Relaxed surfaces of LuCaTl2 (P4/mmm)

Miller indices refer to the conventional cell with roughly a = 5.3 Å, c = 3.8 Å. A slab's termination, or an adsorbate's site, needn't be the most stable one. Unless it was free, the lattice is the bulk crystal's, which may come from another functional.

A (100) slab (2 Ca, 2 Lu and 4 Tl atoms), relaxed in r2SCAN with the first 4 atoms held:
8
Lattice="3.7092 0 0 0 5.3774 0 0 0 23.3061" pbc="T T F"
Ca 0 2.689 6.237
Tl 1.855 0 6.412
Lu 0 0 9.059
Tl 1.855 2.689 9.059
Tl 1.855 0 11.693
Ca 0 2.689 11.779
Lu 0 0 14.316
Tl 1.855 2.689 14.702

A (100) slab (2 Ca, 2 Lu and 4 Tl atoms), relaxed in r2SCAN with the first 4 atoms held:
8
Lattice="3.7092 0 0 0 5.3774 0 0 0 23.3061" pbc="T T F"
Tl 1.855 2.689 6.107
Lu 0 0 6.468
Tl 1.855 0 9.059
Ca 0 2.689 9.059
Lu 0 0 11.648
Tl 1.855 2.689 11.844
Tl 1.855 0 14.342
Ca 0 2.689 14.604

A (100) slab with N added as an adsorbate (4 Ca, 4 Lu, 1 N and 8 Tl atoms), relaxed in r2SCAN with the first 8 atoms held:
17
Lattice="3.7092 5.3774 0 -3.7092 5.3774 0 0 0 23.3061" pbc="T T F"
Ca 0 2.689 6.237
Ca 0 8.066 6.237
Tl -1.855 5.377 6.412
Tl 1.855 5.377 6.412
Lu 0 0 9.059
Tl -1.855 2.689 9.059
Tl 1.855 2.689 9.059
Lu 0 5.377 9.059
Tl -1.818 5.173 11.616
Tl 1.891 5.581 11.616
Ca -0.022 8.066 11.641
Ca 0.329 2.689 12.315
N -1.383 8.066 13.537
Lu 2.883 4.51 14.386
Lu -0.827 6.245 14.386
Tl 1.8 8.066 14.744
Tl 0.83 2.689 15.876

A (100) slab with N added as an adsorbate (4 Ca, 4 Lu, 1 N and 8 Tl atoms), relaxed in r2SCAN with the first 8 atoms held:
17
Lattice="3.7092 5.3774 0 -3.7092 5.3774 0 0 0 23.3061" pbc="T T F"
Ca 0 2.689 6.237
Ca 0 8.066 6.237
Tl -1.855 5.377 6.412
Tl 1.855 5.377 6.412
Lu 0 0 9.059
Tl -1.855 2.689 9.059
Tl 1.855 2.689 9.059
Lu 0 5.377 9.059
Tl -1.858 5.348 11.668
Ca 0.031 2.681 11.781
Tl 1.858 5.383 11.787
Ca -0.029 8.056 11.776
Tl 1.85 7.816 14.427
Lu -3.589 5.282 14.473
Lu -0.16 5.304 14.465
Tl 1.808 2.853 15.161
N -1.877 6.003 15.305

A (100) slab (4 Ca, 4 Lu and 8 Tl atoms), relaxed in r2SCAN with the first 8 atoms held:
16
Lattice="3.7092 5.3774 0 -3.7092 5.3774 0 0 0 23.3061" pbc="T T F"
Ca 0 2.689 6.237
Ca 0 8.066 6.237
Tl -1.855 5.377 6.412
Tl 1.855 5.377 6.412
Lu 0 0 9.059
Tl -1.855 2.689 9.059
Tl 1.855 2.689 9.059
Lu 0 5.377 9.059
Tl -1.837 5.38 11.7
Tl 1.873 5.374 11.7
Ca 0.018 2.689 11.751
Ca 0.015 8.066 11.767
Lu -3.684 5.385 14.309
Lu 0.025 5.37 14.309
Tl -1.815 2.689 14.726
Tl -1.844 8.066 14.722
